Relaxed structures from a DFT study of gaseous MgCl(OiPr); name: chloro(isopropoxo)magnesium

They can include metastable forms and fragments. An ion may have rearranged or come apart. Learned potentials proposed many of the starting structures.

The neutral form of MgCl(OiPr) (3 C, 1 Cl, 7 H, 1 Mg and 1 O atoms, singlet), relaxed in ωB97X-D3(BJ):
13
pbc="F F F"
Mg -0.137 2.282 -1.628
Cl -0.404 3.778 -3.187
C 1.174 -1.014 0.014
C 0.194 0.032 0.544
C -1.18 -0.575 0.823
O 0.083 1.094 -0.356
H 1.312 -1.838 0.733
H 2.157 -0.556 -0.179
H 0.799 -1.44 -0.932
H 0.596 0.422 1.501
H -1.119 -1.385 1.569
H -1.869 0.194 1.205
H -1.606 -0.992 -0.105

The cation of MgCl(OiPr) (3 C, 1 Cl, 7 H, 1 Mg and 1 O atoms, charge +1, doublet), relaxed in ωB97X-D3(BJ):
13
pbc="F F F"
Mg -0.143 2.319 -1.646
Cl -0.348 3.562 -3.362
C 1.25 -0.905 0.064
C 0.215 0.061 0.596
C -1.256 -0.657 0.736
O -0.039 1.13 -0.164
H 1.353 -1.765 0.74
H 2.227 -0.4 0.002
H 0.975 -1.275 -0.936
H 0.36 0.38 1.652
H -1.068 -1.486 1.433
H -1.98 0.058 1.145
H -1.546 -1.021 -0.258

The anion of MgCl(OiPr) (3 C, 1 Cl, 7 H, 1 Mg and 1 O atoms, charge -1, doublet), relaxed in ωB97X-D3(BJ):
13
pbc="F F F"
Mg -0.972 -2.517 -0.467
Cl 1.014 -3.199 0.532
C 0.787 0.551 -1.02
C -0.56 0.47 -0.285
C -0.346 0.569 1.234
O -1.255 -0.678 -0.625
H 1.324 1.492 -0.801
H 0.622 0.488 -2.109
H 1.426 -0.297 -0.72
H -1.152 1.367 -0.59
H 0.158 1.511 1.521
H 0.271 -0.279 1.578
H -1.318 0.52 1.751

The neutral form of Mg(OiPr) (3 C, 7 H, 1 Mg and 1 O atoms, doublet), relaxed in ωB97X-D3(BJ):
12
pbc="F F F"
Mg -0.252 -2.932 1.336
C 0.231 -0.115 -1.33
C -0.471 -0.066 0.025
C 0.186 0.958 0.949
O -0.474 -1.322 0.617
H 1.278 -0.405 -1.196
H -0.25 -0.852 -1.978
H 0.203 0.858 -1.83
H -1.513 0.25 -0.144
H -0.326 0.978 1.914
H 0.156 1.963 0.517
H 1.233 0.685 1.12

The cation of Mg(OiPr) (3 C, 7 H, 1 Mg and 1 O atoms, charge +1, singlet), relaxed in ωB97X-D3(BJ):
12
pbc="F F F"
Mg 1.777 -1.291 0.972
C -0.594 0.138 -1.306
C 0.375 0.425 -0.173
C -0.185 -0.092 1.175
O 1.636 -0.179 -0.421
H -0.782 -0.938 -1.391
H -1.546 0.651 -1.155
H -0.158 0.48 -2.245
H 0.52 1.507 -0.067
H -0.39 -1.19 1.116
H -1.147 0.328 1.473
H 0.493 0.161 2.021

The anion of Mg(OiPr) (3 C, 7 H, 1 Mg and 1 O atoms, charge -1, singlet), relaxed in ωB97X-D3(BJ):
12
pbc="F F F"
Mg 3.121 -1.221 -0.062
C -0.525 0.116 -1.254
C 0.295 0.354 0.022
C -0.525 -0.048 1.256
O 1.486 -0.319 -0.022
H -0.749 -0.952 -1.348
H -1.468 0.677 -1.247
H 0.06 0.416 -2.128
H 0.466 1.449 0.093
H -0.748 -1.119 1.211
H -1.47 0.509 1.319
H 0.058 0.139 2.161
